Relaxed structures: F-43m LiZnP(110) on F-43m ZnSe(110)

1 cell of LiZnP(110) on 1 of ZnSe(110), with [1-10] along [1-10]; the film is strained by −0.8% and −0.8% in the plane and +0.4% along its normal. The learned potential PET-MAD placed the film on the substrate, for up to three pairs of terminations. DFT then relaxed up to 6 Å on each side of the interface, with the rest of the substrate held and the rest of the film rigid, and the same atoms of each slab alone.

The interface (11 Li, 11 P, 10 Se and 21 Zn atoms), relaxed in r2SCAN+rVV10:
53
Lattice="3.9914 0 0 0 5.6447 0 0 0 53.76" pbc="T T F"
Se 3.988 4.357 6.651
Zn 1.991 3.236 7.284
Zn 0.001 5.633 8.72
Se 1.995 1.408 8.821
Zn 1.997 2.833 10.819
Se 0.001 4.252 10.776
Zn 0 0 12.789
Se 1.996 1.411 12.789
Zn 1.996 2.822 14.785
Se 0 4.234 14.785
Zn 0 0 16.781
Se 1.996 1.411 16.781
Zn 1.996 2.822 18.776
Se 0 4.234 18.776
Zn 0.004 0 20.77
Se 1.999 1.405 20.762
Zn 2.002 2.84 22.732
Se 0.006 4.233 22.755
Se 2.005 1.429 24.74
Zn 0.009 5.581 24.799
Li 2.005 0.032 26.822
Zn 2.006 2.913 26.8
P 0.01 4.249 26.754
Zn 0.01 0.033 28.762
P 2.006 1.46 28.778
Li 0.011 2.873 28.789
Li 2.006 0.062 30.793
Zn 2.006 2.874 30.799
P 0.011 4.282 30.794
Zn 0.011 0.048 32.809
P 2.007 1.46 32.811
Li 0.01 2.876 32.81
Li 2.006 0.054 34.83
Zn 2.007 2.87 34.829
P 0.011 4.282 34.831
Zn 0.011 0.048 36.849
Li 0.01 2.876 36.85
P 2.007 1.46 36.851
Li 2.006 0.054 38.87
Zn 2.007 2.87 38.869
P 0.011 4.282 38.871
Zn 0.011 0.048 40.889
P 2.007 1.46 40.89
Li 0.01 2.876 40.889
Li 2.007 0.062 42.899
Zn 2.006 2.879 42.889
P 0.011 4.288 42.885
Li 0.011 2.838 44.847
Zn 0.012 -0.001 44.946
P 2.007 1.424 44.944
Zn 2.006 3.208 46.514
P 0.012 4.303 46.959
Li 2.006 0.134 47.144

The strained slab of F-43m LiZnP(110) alone (11 Li, 11 P and 11 Zn atoms), relaxed in r2SCAN+rVV10:
33
Lattice="3.9914 0 0 0 5.6447 0 0 0 33.6" pbc="T T F"
Li 2.007 0.149 6.461
P 0.011 4.292 6.662
Zn 2.007 3.207 7.138
P 2.008 1.422 8.702
Zn 0.012 5.644 8.677
Li 0.012 2.844 8.781
Li 2.008 0.061 10.741
Zn 2.008 2.872 10.759
P 0.012 4.278 10.757
Zn 0.012 0.04 12.761
P 2.008 1.452 12.763
Li 0.011 2.868 12.762
Li 2.007 0.046 14.782
Zn 2.008 2.862 14.781
P 0.012 4.274 14.783
Zn 0.012 0.04 16.801
P 2.008 1.452 16.802
Li 0.011 2.868 16.801
Li 2.007 0.046 18.821
Zn 2.008 2.862 18.82
P 0.012 4.274 18.822
Zn 0.012 0.04 20.84
P 2.008 1.452 20.842
Li 0.011 2.868 20.841
Zn 2.007 2.871 22.841
P 0.012 4.28 22.836
Li 2.008 0.054 22.851
Li 0.012 2.83 24.798
P 2.008 1.416 24.896
Zn 0.013 5.636 24.898
Zn 2.007 3.2 26.465
P 0.013 4.295 26.91
Li 2.007 0.126 27.095
